Relaxed surfaces of TiNbRu2 (Fm-3m)

Miller indices refer to the conventional cell with roughly a = 6.2 Å. A slab's termination, or an adsorbate's site, needn't be the most stable one. Unless it was free, the lattice is the bulk crystal's, which may come from another functional.

A (110) slab (7 Nb, 14 Ru and 7 Ti atoms), relaxed in PBEsol:
28
Lattice="4.3772 0 0 0 6.1903 0 0 0 27.9115" pbc="T T F"
Ti 0 0 7.299
Nb 0 3.095 7.316
Ru 2.189 1.562 7.567
Ru 2.189 4.629 7.567
Nb 2.189 0 9.544
Ti 2.189 3.095 9.515
Ru 0 1.552 9.581
Ru 0 4.638 9.581
Ti 0 0 11.774
Ru 2.189 1.551 11.774
Nb 0 3.095 11.763
Ru 2.189 4.64 11.774
Nb 2.189 0 13.956
Ru 0 1.547 13.956
Ti 2.189 3.095 13.956
Ru 0 4.644 13.956
Ti 0 0 16.137
Ru 2.189 1.551 16.137
Nb 0 3.095 16.149
Ru 2.189 4.64 16.137
Ru 0 1.552 18.33
Ru 0 4.638 18.33
Nb 2.189 0 18.368
Ti 2.189 3.095 18.397
Ru 2.189 1.562 20.345
Ru 2.189 4.629 20.345
Ti 0 0 20.613
Nb 0 3.095 20.596

A (111) slab (8 Nb, 16 Ru and 8 Ti atoms), relaxed in PBEsol:
32
Lattice="4.3772 0 0 0 7.5815 0 0 0 29.0758" pbc="T T F"
Ti 0 7.525 7.579
Ru 0 2.364 8.524
Ru 2.189 6.419 8.491
Nb 0 4.98 9.05
Nb 2.189 1.307 9.125
Ru 2.189 3.85 10.128
Ru 0 7.534 10.141
Ti 0 2.523 10.916
Ti 2.189 6.313 10.916
Ru 2.189 1.25 11.867
Ru 0 5.069 11.851
Nb 2.189 3.793 12.736
Nb 0 0 12.777
Ru 0 2.531 13.642
Ru 2.189 6.316 13.65
Ti 2.189 1.282 14.548
Ti 0 5.036 14.528
Ru 0 0.002 15.425
Ru 2.189 3.787 15.434
Nb 0 2.525 16.34
Nb 2.189 6.318 16.299
Ru 2.189 1.249 17.224
Ru 0 5.068 17.209
Ti 0 0.005 18.16
Ti 2.189 3.794 18.159
Ru 0 2.468 18.948
Ru 2.189 6.365 18.935
Nb 2.189 1.338 20.026
Nb 0 5.01 19.951
Ru 2.189 3.953 20.551
Ru 0 7.48 20.584
Ti 2.189 6.374 21.497

A (211) slab (9 Nb, 18 Ru and 9 Ti atoms), relaxed in PBEsol:
36
Lattice="4.3772 0 0 0 10.7218 0 0 0 24.8887" pbc="T T F"
Ti 0 0.083 7.497
Nb 0 5.397 7.455
Ru 0 7.984 7.64
Ru 0 2.716 7.65
Nb 2.189 1.858 8.545
Ti 2.189 7.217 8.525
Ru 2.189 4.629 8.67
Ru 2.189 9.98 8.687
Ru 0 0.88 9.945
Ti 0 3.563 9.877
Ru 0 6.25 9.921
Nb 0 8.939 9.889
Ti 2.189 0.007 11.158
Ru 2.189 2.67 11.163
Nb 2.189 5.361 11.175
Ru 2.189 8.031 11.162
Nb 0 1.787 12.444
Ru 0 4.471 12.44
Ti 0 7.148 12.444
Ru 0 9.825 12.449
Ru 2.189 0.904 13.726
Ti 2.189 3.567 13.731
Ru 2.189 6.265 13.727
Nb 2.189 8.935 13.714
Ru 0 2.694 14.943
Ti 0 0.011 15.012
Nb 0 5.357 14.999
Ru 0 8.046 14.967
Ru 2.189 4.316 16.202
Ru 2.189 9.667 16.219
Nb 2.189 1.716 16.343
Ti 2.189 7.078 16.363
Ru 0 0.858 17.238
Ru 0 6.312 17.248
Ti 0 3.491 17.392
Nb 0 8.899 17.434

A (331) slab (16 Nb, 32 Ru and 16 Ti atoms), relaxed in PBEsol:
64
Lattice="8.7543 0 0 2.1886 9.5398 0 0 0 26.1411" pbc="T T F"
Ti 2.187 9.457 7.555
Ru 4.181 7.964 8.011
Ru 8.949 7.958 8.008
Nb 2.192 6.39 8.083
Nb 6.57 6.451 8.134
Ru 4.412 5.007 8.632
Ru 8.721 4.978 8.62
Ti 2.188 3.449 8.744
Ti 6.568 3.477 8.708
Ru 8.754 1.904 9.239
Ru 4.382 2.036 9.321
Nb 2.265 0.517 9.396
Nb 6.492 0.525 9.391
Ru 2.189 8.519 9.941
Ru 6.567 8.479 9.876
Ti 4.363 7.023 10.212
Ti 8.772 7.024 10.203
Ru 2.191 5.502 10.595
Ru 6.566 5.517 10.579
Nb 4.385 4.002 10.935
Nb 8.751 4.003 10.915
Ru 2.167 2.525 11.296
Ru 6.59 2.526 11.296
Ti 4.37 1.01 11.604
Ti 8.761 1.001 11.605
Ru 4.366 9.062 11.992
Ru 8.766 9.062 11.976
Nb 6.571 7.552 12.348
Nb 2.185 7.533 12.391
Ru 4.38 6.037 12.723
Ru 8.753 6.025 12.707
Ti 2.181 4.506 13.07
Ti 6.573 4.532 13.071
Ru 4.375 3.001 13.418
Ru 8.756 3.012 13.434
Nb 2.184 1.486 13.793
Nb 6.569 1.505 13.751
Ru 6.577 9.516 14.149
Ru 10.931 9.515 14.165
Ti 4.385 8.027 14.537
Ti 8.747 8.036 14.536
Ru 2.164 6.512 14.845
Ru 6.587 6.512 14.845
Nb 4.37 5.036 15.206
Nb 8.758 5.035 15.227
Ru 6.564 3.535 15.546
Ru 2.188 3.521 15.562
Ti 4.391 2.014 15.929
Ti 8.736 2.014 15.938
Ru 6.565 0.518 16.2
Ru 2.187 0.559 16.265
Nb 2.262 8.512 16.75
Nb 6.49 8.52 16.746
Ru 4.373 7.002 16.82
Ru 8.755 7.134 16.902
Ti 2.186 5.561 17.433
Ti 6.566 5.588 17.397
Ru 4.342 4.03 17.509
Ru 8.788 4.06 17.521
Nb 2.184 2.587 18.007
Ru 4.574 1.074 18.131
Ru 8.56 1.08 18.133
Nb 6.562 2.648 18.058
Ti 8.756 9.12 18.586

A (221) slab (10 Nb, 20 Ru and 10 Ti atoms), relaxed in PBEsol:
40
Lattice="4.3772 0 0 0 13.1315 0 0 0 25.0971" pbc="T T F"
Ru 2.189 4.165 7.738
Nb 0 2.777 7.995
Ti 2.189 9.396 8.073
Ru 2.189 1.366 8.606
Ru 0 8.031 8.625
Nb 2.189 6.513 8.83
Ti 0 13.041 8.855
Ru 0 5.113 9.48
Ru 2.189 11.615 9.517
Nb 0 10.24 9.882
Ti 2.189 3.618 9.955
Ru 0 2.163 10.505
Ru 2.189 8.748 10.504
Ti 0 7.318 10.942
Nb 2.189 0.717 11.002
Ru 2.189 5.843 11.492
Ru 0 12.423 11.501
Nb 0 4.397 12.009
Ti 2.189 10.944 11.985
Ru 0 9.497 12.52
Ru 2.189 2.905 12.577
Ti 0 1.458 13.112
Nb 2.189 8.005 13.088
Ru 0 6.559 13.605
Ru 2.189 13.11 13.596
Nb 0 11.685 14.095
Ti 2.189 5.084 14.155
Ru 0 3.654 14.593
Ru 2.189 10.239 14.592
Ti 0 8.784 15.142
Nb 2.189 2.162 15.215
Ru 0 0.787 15.581
Ru 2.189 7.289 15.617
Ti 2.189 12.493 16.242
Nb 0 5.889 16.267
Ru 2.189 4.371 16.472
Ru 0 11.036 16.491
Ti 0 3.006 17.024
Nb 2.189 9.625 17.102
Ru 0 8.237 17.359
